Relaxed surfaces of Hf2B3Sn (P-3m1)

Miller indices refer to the conventional cell with roughly a = 3.2 Å, c = 18.2 Å. A slab's termination, or an adsorbate's site, needn't be the most stable one. Unless it was free, the lattice is the bulk crystal's, which may come from another functional.

A (0001) slab (6 B, 4 Hf and 2 Sn atoms), relaxed in r2SCAN:
12
Lattice="3.1741 0 0 -1.587 2.7488 0 0 0 30.2154" pbc="T T F"
Sn 1.587 0.916 7.368
Hf 0 0 9.975
B 1.587 0.916 11.645
B 0 1.833 11.634
Hf 0 0 13.367
B 1.587 0.916 15.109
B 0 1.833 15.106
Hf 0 0 16.848
B 1.587 0.916 18.582
B 0 1.833 18.571
Hf 0 0 20.241
Sn 0 1.833 22.848

A (11-20) slab (42 B, 28 Hf and 14 Sn atoms), relaxed in r2SCAN:
84
Lattice="5.4977 0 0 0 18.0097 0 0 0 24.5222" pbc="T T F"
Hf 0.019 4.884 7.413
Sn 1.725 7.624 7.398
Sn 3.773 10.386 7.398
Hf 5.479 13.126 7.413
Hf 0 1.695 7.523
Hf 0 16.315 7.523
B 1.883 -0.001 7.628
B 3.615 0.001 7.628
B 1.853 3.432 7.583
B 3.645 3.447 7.58
B 1.852 14.562 7.58
B 3.644 14.578 7.583
Sn 4.52 7.476 8.692
Sn 0.978 10.533 8.692
Hf 2.735 5.116 9.04
Hf 2.763 12.894 9.04
B 0.906 -0.001 9.119
B 4.592 0.001 9.119
Hf 2.746 1.736 9.093
B 0.903 3.436 9.116
B 4.581 3.429 9.109
B 0.917 14.581 9.109
B 4.594 14.574 9.116
Hf 2.752 16.273 9.093
Sn 1.761 7.673 10.515
Sn 3.737 10.336 10.515
B 1.827 -0.001 10.698
B 3.67 0.001 10.698
Hf 5.492 1.744 10.703
B 1.815 3.491 10.686
B 3.658 3.503 10.685
Hf 5.481 5.174 10.661
Hf 0.016 12.836 10.661
B 1.84 14.506 10.685
B 3.683 14.519 10.686
Hf 0.005 16.266 10.703
B 0.923 0.002 12.261
Hf 2.742 1.758 12.261
B 0.904 3.505 12.261
B 4.562 3.498 12.261
Hf 2.712 5.211 12.261
Sn 4.519 7.693 12.261
Sn 0.979 10.316 12.261
Hf 2.785 12.799 12.261
B 0.935 14.511 12.261
B 4.593 14.505 12.261
Hf 2.756 16.251 12.261
B 4.575 18.008 12.261
B 1.827 -0.001 13.824
B 3.67 0.001 13.824
Hf 5.492 1.744 13.819
B 1.815 3.491 13.836
B 3.658 3.503 13.837
B 1.84 14.506 13.837
B 3.683 14.519 13.836
Hf 0.005 16.266 13.819
Hf 5.481 5.174 13.862
Hf 0.016 12.836 13.862
Sn 1.761 7.673 14.007
Sn 3.737 10.336 14.007
B 0.906 -0.001 15.404
B 4.592 0.001 15.404
Hf 2.746 1.736 15.429
B 0.903 3.436 15.406
B 4.581 3.429 15.413
B 0.917 14.581 15.413
B 4.594 14.574 15.406
Hf 2.752 16.273 15.429
Hf 2.735 5.116 15.482
Hf 2.763 12.894 15.482
Sn 4.52 7.476 15.83
Sn 0.978 10.533 15.83
B 1.883 -0.001 16.894
B 3.615 0.001 16.894
B 1.853 3.432 16.939
B 3.645 3.447 16.942
B 1.852 14.562 16.942
B 3.644 14.578 16.939
Hf 0 1.695 17
Hf 0 16.315 17
Hf 0.019 4.884 17.109
Sn 1.725 7.624 17.124
Sn 3.773 10.386 17.124
Hf 5.479 13.126 17.109

A (11-23) slab (42 B, 28 Hf and 14 Sn atoms), relaxed in r2SCAN with the first 36 atoms held:
84
Lattice="5.4977 0 0 2.7488 18.6284 0 0 0 28.0948" pbc="T T F"
B 0.916 1.333 11.867
B 4.581 1.325 11.865
Sn 3.665 8.434 12.103
Hf 2.749 14.515 12.069
Hf 2.749 2.947 12.294
B 4.581 16.193 12.513
B 6.414 16.196 12.513
Hf 5.498 10.814 12.732
Sn 4.581 5.327 12.923
Hf 2.749 17.874 12.957
B 3.665 12.436 13.161
B 7.33 12.428 13.159
B 1.833 0.919 13.399
B 3.665 0.927 13.402
Sn 6.414 8.028 13.637
Hf 5.498 14.11 13.603
Hf 5.498 2.541 13.828
B 3.665 15.79 14.048
B 7.33 15.788 14.047
Hf 2.749 10.409 14.267
Sn 1.833 4.921 14.457
Hf 5.498 17.468 14.491
B 4.581 12.023 14.693
B 6.414 12.03 14.695
B 0.916 0.521 14.936
B 4.581 0.514 14.934
Hf 2.749 13.704 15.138
Sn 3.665 7.623 15.172
Hf 2.749 2.135 15.363
B 4.581 15.382 15.581
B 6.414 15.385 15.582
Hf 5.498 10.003 15.801
Sn 4.581 4.516 15.992
Hf 2.749 17.063 16.026
B 1.833 11.617 16.228
B 3.665 11.625 16.23
Sn 6.384 9.794 7.285
Hf 2.697 12.427 8.077
Sn 3.532 9.596 8.643
B 4.592 13.722 8.624
B 6.373 13.736 8.647
Hf 2.736 15.425 9.021
B 4.627 17.015 9.548
Hf 5.49 11.73 9.604
B 6.367 17.019 9.55
Hf 5.501 0.057 9.889
B 3.649 13.327 10.109
B 7.327 13.315 10.117
Sn 6.407 8.83 10.293
B 1.859 1.74 10.406
B 3.646 1.762 10.407
Hf 5.492 14.965 10.534
Hf 5.52 3.193 10.673
B 3.655 16.626 10.993
B 7.337 16.625 10.996
Hf 2.737 11.258 11.186
Sn 1.627 5.904 11.382
Hf 5.498 18.313 11.407
B 4.575 12.84 11.622
B 6.413 12.857 11.631
B 1.833 0.093 16.464
B 3.671 0.109 16.473
Sn 1.121 7.045 16.712
Hf 5.497 13.265 16.688
Hf 5.509 1.692 16.909
B 3.659 14.953 17.099
B 7.34 14.952 17.102
Hf 2.727 9.757 17.421
Hf 5.503 16.613 17.561
B 4.601 11.187 17.687
B 6.387 11.21 17.688
Sn 1.84 4.12 17.802
B 3.668 18.263 17.978
B 7.347 18.251 17.986
Hf 2.746 12.893 18.206
Hf 2.757 1.219 18.491
B 4.628 14.559 18.545
B 6.368 14.563 18.547
Hf 2.762 16.153 19.074
B 4.623 17.842 19.447
Sn 4.715 3.353 19.452
B 6.404 17.856 19.471
Hf 5.55 0.522 20.018
Sn 1.862 3.156 20.81

A (11-22) slab (42 B, 28 Hf and 14 Sn atoms), relaxed in r2SCAN with the first 34 atoms held:
84
Lattice="5.4977 0 0 0 18.2872 0 0 0 27.0186" pbc="T T F"
B 0.916 13.494 11.344
B 4.581 13.487 11.343
Hf 2.749 15.199 11.645
Sn 1.833 6.39 11.704
B 0.916 16.911 11.947
B 4.581 16.909 11.946
Hf 2.749 0.333 12.248
Sn 3.665 9.142 12.189
B 0.916 2.046 12.55
B 4.581 2.038 12.548
Hf 0 11.567 12.616
Hf 2.749 3.69 12.839
B 1.833 13.211 12.906
B 3.665 13.219 12.907
Hf 0 14.924 13.208
Sn 4.581 6.115 13.267
B 1.833 16.633 13.509
B 3.665 16.636 13.51
Hf 0 0.058 13.811
Sn 0.916 8.867 13.752
B 1.833 1.763 14.111
B 3.665 1.771 14.113
Hf 2.749 11.291 14.179
Hf 0 3.415 14.402
B 0.916 12.943 14.47
B 4.581 12.936 14.469
Sn 1.833 5.839 14.83
Hf 2.749 14.648 14.771
B 0.916 16.36 15.072
B 4.581 16.358 15.072
Sn 3.665 8.591 15.315
Hf 2.749 18.07 15.374
B 0.916 1.495 15.676
B 4.581 1.487 15.674
Sn 0.928 10.054 7.376
Hf 2.697 12.721 7.869
B 0.88 14.11 8.299
B 4.591 14.094 8.282
Hf 2.738 15.814 8.528
Sn 3.611 9.873 8.699
B 0.866 17.47 8.923
B 4.629 17.466 8.926
Hf 2.752 0.873 9.122
Hf 5.484 12.2 9.436
B 0.902 2.602 9.499
B 4.603 2.588 9.503
Hf 2.771 4.06 9.648
B 1.83 13.82 9.803
B 3.649 13.831 9.796
Hf 5.491 15.5 10.073
Sn 4.485 6.791 10.152
Sn 0.941 9.411 10.384
B 1.84 17.2 10.394
B 3.654 17.2 10.392
Hf 0.001 0.628 10.667
B 1.839 2.285 10.997
B 3.661 2.288 11.002
Hf 2.748 11.86 11.04
Hf 5.488 3.97 11.25
Hf 0.009 11.012 15.768
Hf 2.749 3.122 15.979
B 1.837 12.694 16.017
B 3.658 12.696 16.022
Hf 5.497 14.354 16.352
Sn 4.557 5.571 16.634
B 1.843 16.069 16.626
B 3.657 16.068 16.625
Sn 1.013 8.191 16.867
Hf 0.006 17.769 16.945
B 1.849 1.15 17.223
B 3.668 1.161 17.215
Hf 2.727 10.921 17.37
B 0.894 12.394 17.516
B 4.596 12.379 17.519
Hf 0.014 2.782 17.582
Hf 2.746 14.109 17.897
B 0.869 15.803 18.093
B 4.632 15.799 18.095
Sn 1.887 5.109 18.319
Hf 2.76 17.455 18.491
B 0.907 0.888 18.737
B 4.618 0.871 18.72
Hf 2.8 2.261 19.149
Sn 4.569 4.928 19.642

A (11-21) slab (42 B, 28 Hf and 14 Sn atoms), relaxed in r2SCAN with the first 32 atoms held:
84
Lattice="5.4977 0 0 2.7488 18.0794 0 0 0 25.8211" pbc="T T F"
B 4.581 14.06 11.025
B 6.414 14.067 11.025
Hf 2.749 15.792 11.177
B 4.581 17.521 11.33
B 6.414 17.523 11.33
Hf 5.498 1.173 11.482
B 1.833 2.898 11.634
B 3.665 2.905 11.635
Hf 5.498 4.569 11.781
Sn 1.833 7.021 11.997
Sn 3.665 9.805 12.243
Hf 5.498 12.257 12.459
B 3.665 13.928 12.606
B 7.33 13.92 12.605
Hf 5.498 15.653 12.758
B 3.665 17.384 12.911
B 7.33 17.382 12.91
Hf 2.749 1.034 13.063
B 0.916 2.766 13.216
B 4.581 2.758 13.215
Hf 2.749 4.429 13.362
Sn 4.581 6.882 13.578
Sn 6.414 9.665 13.824
Hf 2.749 12.118 14.04
B 4.581 13.781 14.186
B 6.414 13.789 14.187
Hf 2.749 15.513 14.339
B 4.581 17.242 14.491
B 6.414 17.245 14.492
Hf 5.498 0.894 14.644
B 1.833 2.619 14.796
B 3.665 2.627 14.797
Sn 6.554 10.195 7.341
Hf 2.719 12.932 7.66
B 4.598 14.355 7.926
B 6.392 14.375 7.94
Hf 2.741 16.111 8.018
Hf 5.5 1.422 8.32
B 4.63 17.795 8.269
B 6.365 17.8 8.271
B 1.851 3.153 8.546
B 3.644 3.172 8.541
Hf 5.508 4.625 8.527
Sn 1.548 7.372 8.613
Sn 3.752 10.222 8.736
Hf 5.512 12.583 9.256
B 7.338 14.246 9.464
B 3.659 14.256 9.456
Hf 5.497 15.94 9.58
B 3.655 17.664 9.755
B 7.339 17.666 9.756
Hf 2.749 1.319 9.884
Sn 4.439 7.166 10.047
B 0.908 3.005 10.067
B 4.584 3.001 10.063
Hf 2.727 4.709 10.154
Sn 6.506 9.925 10.467
Hf 2.756 12.409 10.869
Hf 5.491 4.278 14.953
Sn 1.741 6.762 15.354
Hf 5.519 11.977 15.667
Sn 3.807 9.521 15.774
B 3.663 13.685 15.758
B 7.339 13.682 15.754
Hf 5.498 15.367 15.937
B 3.656 17.1 16.065
B 7.341 17.101 16.067
Hf 2.75 0.747 16.242
B 0.909 2.44 16.357
B 4.588 2.43 16.366
Hf 2.735 4.104 16.566
Sn 4.495 6.464 17.085
Sn 6.699 9.314 17.208
Hf 2.738 12.062 17.294
B 4.602 13.515 17.28
B 6.396 13.533 17.275
Hf 2.747 15.264 17.501
B 4.631 16.965 17.55
B 6.366 16.97 17.552
Hf 5.506 0.575 17.803
B 1.854 2.311 17.881
B 3.649 2.331 17.896
Hf 5.527 3.754 18.161
Sn 1.693 6.491 18.48

A (01-13) slab (30 B, 20 Hf and 10 Sn atoms), relaxed in r2SCAN with the first 22 atoms held:
60
Lattice="3.1741 0 0 -1.587 19.8079 0 0 0 27.3859" pbc="T T F"
Hf 0 19.373 11.446
B 0 1.525 11.556
B 1.587 1.909 12.388
Hf 0 3.868 12.499
B 1.587 5.824 12.611
Hf 0 16.274 12.865
B 1.587 18.173 13.003
Sn 1.587 13.654 13.057
B 0 6.212 13.441
Sn 0 10.732 13.387
Hf 1.587 8.112 13.579
B 0 18.562 13.832
Hf 0 0.71 13.945
B 1.587 2.669 14.055
B 0 3.053 14.887
Hf 1.587 5.012 14.998
B 0 6.968 15.11
Hf 1.587 17.418 15.364
B 0 19.318 15.502
Sn 0 14.798 15.556
B 1.587 7.357 15.94
Sn 1.587 11.876 15.886
Hf 0 1.632 7.619
B 1.587 3.403 7.749
Sn 1.587 11.388 7.751
Hf 0 14.103 7.824
Sn 0 8.25 8.039
B 1.587 15.838 8.123
B 0 3.873 8.393
Hf 1.587 5.734 8.583
B 0 16.301 8.789
Hf 1.587 18.216 8.995
B 1.587 0.377 9.077
B 0 0.766 9.89
Hf 1.587 2.692 10.056
B 0 4.654 10.119
Sn 0 12.433 10.376
Hf 1.587 15.095 10.397
B 0 17.008 10.509
Sn 1.587 9.535 10.651
B 1.587 5.058 10.93
Hf 0 6.952 11.038
B 1.587 17.42 11.319
Hf 0 9.279 16.009
B 1.587 19.7 16.312
Hf 1.587 1.848 16.39
B 0 3.795 16.565
B 1.587 4.169 17.398
Hf 0 6.187 17.512
B 1.587 8.154 17.612
Hf 0 18.578 17.827
B 0 0.61 18.036
B 0 8.62 18.288
Sn 1.587 16.039 18.287
Hf 1.587 10.355 18.533
Sn -0.001 13.052 18.473
B 1.587 1.065 18.682
Hf 0 2.854 18.888
B 1.587 4.898 19.137
B 0 5.091 19.591

A (10-11) slab (48 B, 32 Hf and 16 Sn atoms), relaxed in r2SCAN with the first 36 atoms held:
96
Lattice="6.3482 0 0 1.587 18.2182 0 0 0 25.8694" pbc="T T F"
B 1.587 13.684 11.124
B 4.761 13.684 11.124
B 1.587 2.461 11.265
B 4.761 2.461 11.265
B 1.587 17.114 11.648
B 4.761 17.114 11.648
Hf 3.174 11.887 11.777
Hf 6.348 11.887 11.777
Sn 1.587 6.553 11.89
Sn 4.761 6.553 11.89
B 3.174 2.33 12.172
B 6.348 2.33 12.172
Hf 3.174 15.257 12.291
Hf 6.348 15.257 12.291
Hf 1.587 0.473 12.815
Hf 4.761 0.473 12.815
B 1.587 13.399 12.935
B 4.761 13.399 12.935
Sn 3.174 9.177 13.217
Sn 6.348 9.177 13.217
Hf 1.587 3.842 13.33
Hf 4.761 3.842 13.33
B 1.587 16.834 13.459
B 4.761 16.834 13.459
B 3.174 13.269 13.842
B 6.348 13.269 13.842
B 3.174 2.046 13.983
B 6.348 2.046 13.983
B 3.174 16.699 14.365
B 6.348 16.699 14.365
Hf 1.587 11.472 14.494
Hf 4.761 11.472 14.494
Sn 3.174 6.138 14.607
Sn 6.348 6.138 14.607
B 1.587 1.916 14.889
B 4.761 1.916 14.889
Sn 3.2 9.815 7.743
Sn 6.32 9.813 7.745
Hf 1.585 4.443 7.872
Hf 4.763 4.434 7.859
B 1.587 14.082 7.888
Sn 6.338 6.887 8.129
Sn 3.183 6.889 8.171
B 1.587 17.637 8.385
B 4.761 17.605 8.389
B 3.079 13.981 8.473
B 6.444 13.981 8.473
B 3.173 2.978 8.689
B 6.348 2.971 8.687
B 3.174 17.536 8.877
B 6.348 17.535 8.877
Hf 4.761 12.333 8.979
Hf 1.587 12.152 9.089
B 1.586 2.771 9.486
B 4.762 2.772 9.486
Hf 4.761 15.539 9.495
Hf 1.587 15.609 9.581
Hf 3.174 0.931 10.121
Hf 6.348 0.937 10.127
B 3.169 13.759 10.234
B 6.353 13.759 10.234
Sn 1.587 9.472 10.507
Sn 4.763 9.585 10.455
Hf 6.349 4.33 10.648
Hf 3.173 4.327 10.653
B 3.179 17.236 10.735
B 6.343 17.235 10.735
Hf 1.587 14.859 14.988
Hf 4.761 14.858 14.986
Hf 3.174 0.039 15.469
Hf 6.348 0.039 15.474
B 3.168 13.022 15.62
B 6.354 13.022 15.62
Hf 3.181 3.401 16.102
Hf 6.341 3.4 16.102
B 3.172 16.438 16.166
B 6.35 16.436 16.166
Sn 4.766 8.761 16.443
B 1.587 12.913 16.523
B 4.761 12.91 16.475
B 1.587 1.618 16.737
B 4.761 1.62 16.742
Sn 1.587 8.766 17.103
B 1.587 16.299 17.055
B 4.761 16.292 17.059
Sn 1.588 5.831 17.339
Hf 3.198 11.235 17.28
Hf 6.325 11.235 17.279
Sn 4.761 5.793 17.398
B 3.174 1.344 17.499
B 6.348 1.352 17.503
Hf 3.22 14.418 17.639
Hf 6.303 14.419 17.639
Hf 3.175 17.907 18.106
Hf 6.347 17.906 18.108
B 4.761 12.69 18.235

A (01-12) slab (48 B, 32 Hf and 16 Sn atoms), relaxed in r2SCAN with the first 34 atoms held:
96
Lattice="6.3482 0 0 0 18.8301 0 0 0 25.5163" pbc="T T F"
Hf 1.587 14.711 10.894
Hf 4.761 14.711 10.894
B 1.587 1.339 11.144
B 4.761 1.339 11.144
B 0 16.576 11.282
B 3.174 16.576 11.282
Hf 0 3.266 11.513
Hf 3.174 3.266 11.513
B 1.587 5.19 11.884
B 4.761 5.19 11.884
B 1.587 16.851 12.157
B 4.761 16.851 12.157
Hf 0 18.774 12.527
Hf 3.174 18.774 12.527
B 0 5.465 12.758
B 3.174 5.465 12.758
B 1.587 1.871 12.897
B 4.761 1.871 12.897
Hf 1.587 7.329 13.147
Hf 4.761 7.329 13.147
Sn 0 9.951 13.305
Sn 3.174 9.951 13.305
Sn 1.587 12.891 13.365
Sn 4.761 12.891 13.365
Hf 0 15.514 13.523
Hf 3.174 15.514 13.523
B 0 2.141 13.773
B 3.174 2.141 13.773
B 1.587 17.378 13.912
B 4.761 17.378 13.912
Hf 1.587 4.069 14.142
Hf 4.761 4.069 14.142
B 0 5.992 14.513
B 3.174 5.992 14.513
Sn 3.174 8.182 7.645
B 0 3.968 7.658
Sn 0 8.215 7.708
Sn 1.599 11.409 7.732
Sn 4.749 11.409 7.732
Hf 1.558 5.634 7.931
Hf 4.79 5.634 7.931
B 1.592 0.402 7.981
B 4.756 0.402 7.981
Hf 0 14.049 8.207
Hf 3.174 14.064 8.201
B 0 0.561 8.451
B 3.174 0.562 8.45
B 1.586 15.693 8.752
B 4.763 15.693 8.752
Hf 1.55 2.571 8.872
Hf 4.798 2.571 8.872
B 3.174 4.417 9.31
B 0 4.423 9.352
B 0 16.041 9.507
B 3.174 16.045 9.507
Hf 1.587 17.939 9.902
Hf 4.761 17.939 9.902
B 1.598 4.688 10.168
B 4.75 4.688 10.168
B 0 1.09 10.255
B 3.174 1.083 10.268
Sn 1.588 9.153 10.357
Sn 4.76 9.153 10.357
Hf 0 6.541 10.517
Hf 3.174 6.549 10.508
Sn 0 12.073 10.537
Sn 3.174 12.082 10.528
B 0 17.667 14.767
B 3.174 17.668 14.766
Hf 1.586 0.763 15.092
Hf 4.762 0.763 15.092
B 1.594 6.265 15.367
B 4.754 6.265 15.367
B 3.174 2.643 15.512
B 0 2.664 15.525
Hf 3.174 8.148 15.792
Hf 0 8.075 15.918
Sn 1.572 10.872 15.95
Sn 4.777 10.872 15.95
Hf 1.587 16.385 16.138
Hf 4.761 16.385 16.138
Sn 0 13.812 16.222
Sn 3.174 13.812 16.227
B 1.582 2.922 16.379
B 4.766 2.922 16.379
B 0 18.197 16.586
B 3.174 18.195 16.587
Hf 3.174 4.82 16.683
Hf 0 4.926 16.737
B 1.673 6.71 17.094
B 4.675 6.71 17.094
B 1.588 18.573 17.289
B 4.761 18.573 17.289
Hf 3.174 1.477 17.649
Hf 0 1.484 17.652
B 3.174 6.872 17.661

A (10-13) slab (30 B, 20 Hf and 10 Sn atoms), relaxed in r2SCAN with the first 21 atoms held:
60
Lattice="3.1741 0 0 1.587 19.8079 0 0 0 27.2393" pbc="T T F"
Hf 3.174 2.39 11.527
B 1.587 0.483 11.662
B 3.174 12.458 12.107
Hf 1.587 10.552 12.242
B 3.174 0.109 12.499
Hf 3.174 17.954 12.608
B 1.587 15.992 12.717
Sn 1.587 7.55 12.883
Sn 1.587 4.247 13.386
B 3.174 15.613 13.551
Hf 1.587 13.651 13.661
B 3.174 11.688 13.77
Hf 1.587 1.245 14.027
B 1.587 19.147 14.161
B 1.587 11.314 14.606
Hf 3.174 9.407 14.741
B 3.174 18.772 14.998
Hf 1.587 16.809 15.107
B 3.174 14.848 15.216
Sn 3.174 6.406 15.382
Sn 3.174 3.102 15.885
Hf 1.587 0.396 7.622
B 3.174 2.21 7.603
Sn 1.588 10.054 7.679
B 1.587 18.367 7.872
Sn 1.584 6.945 8.025
B 3.174 17.905 8.523
Hf 1.587 15.939 8.711
Hf 1.587 3.424 8.804
B 3.174 14.143 8.91
B 3.174 1.541 9.205
B 1.587 13.671 9.565
Hf 3.175 11.806 9.684
B 1.587 1.216 10.018
Sn 3.172 8.765 10.177
B 3.174 17.119 10.225
Hf 1.587 19.075 10.171
Sn 3.174 5.392 10.629
B 1.587 16.738 11.05
Hf 3.174 14.8 11.228
B 1.587 12.845 11.276
Hf 3.174 12.514 16.099
B 1.587 14.475 16.06
B 1.587 10.565 16.273
Hf 3.174 0.12 16.528
B 3.174 18.011 16.625
B 3.174 10.182 17.098
Hf 1.587 8.227 17.203
B 1.587 17.626 17.413
B 1.587 13.677 17.749
Hf 3.174 15.66 17.675
Sn 1.586 5.178 18.442
B 3.174 13.194 18.407
Hf 1.587 11.416 18.607
Sn 1.587 1.831 18.658
B 3.174 9.458 18.756
B 1.587 16.942 19.005
Hf 3.174 18.58 19.017
B 1.587 9.017 19.449
Hf 3.173 7.363 19.819

A (01-13) slab (30 B, 20 Hf and 10 Sn atoms), relaxed in r2SCAN with the first 20 atoms held:
60
Lattice="3.1741 0 0 -1.587 19.8079 0 0 0 27.3841" pbc="T T F"
B 1.587 1.909 12.276
Hf 0 3.868 12.386
B 1.587 5.824 12.499
Hf 0 16.274 12.752
Sn 1.587 13.654 12.944
B 1.587 18.173 12.89
B 0 6.212 13.328
Sn 0 10.732 13.274
Hf 1.587 8.112 13.466
B 0 18.562 13.72
Hf 0 0.71 13.832
B 1.587 2.669 13.943
B 0 3.053 14.775
Hf 1.587 5.012 14.886
B 0 6.968 14.998
Hf 1.587 17.418 15.252
Sn 0 14.798 15.444
B 0 19.318 15.39
B 1.587 7.357 15.828
Sn 1.587 11.876 15.774
Sn 1.587 11.436 7.574
Hf 0 14.133 7.698
B 1.587 3.725 7.822
Sn 0 8.393 7.955
B 1.587 15.837 8.037
B 0 3.929 8.28
Hf 1.587 5.907 8.506
B 0 16.306 8.696
Hf 1.587 18.268 8.879
B 1.587 0.265 9.086
B 0 0.713 9.773
Hf 1.587 2.668 9.888
B 0 4.679 9.998
Sn 0 12.454 10.235
Hf 1.587 15.104 10.301
B 0 17.036 10.391
Sn 1.587 9.57 10.564
B 1.587 5.067 10.825
Hf 0 6.976 10.955
B 1.587 17.424 11.217
Hf 0 19.365 11.395
B 0 1.509 11.46
Hf 0 9.251 15.99
B 1.587 19.719 16.206
Hf 1.587 1.86 16.277
B 0 3.791 16.442
B 1.587 4.174 17.267
Hf 0 6.153 17.328
B 1.587 8.079 17.509
Hf 0 18.629 17.734
B 0 0.674 17.954
Sn 1.587 16.093 18.182
B 0 8.461 18.328
Hf 1.587 10.357 18.448
Sn 0 13.049 18.374
B 1.587 1.161 18.591
Hf 0 2.986 18.774
B 1.587 4.938 18.974
B 0 5.403 19.632
Hf 1.587 7.171 19.782
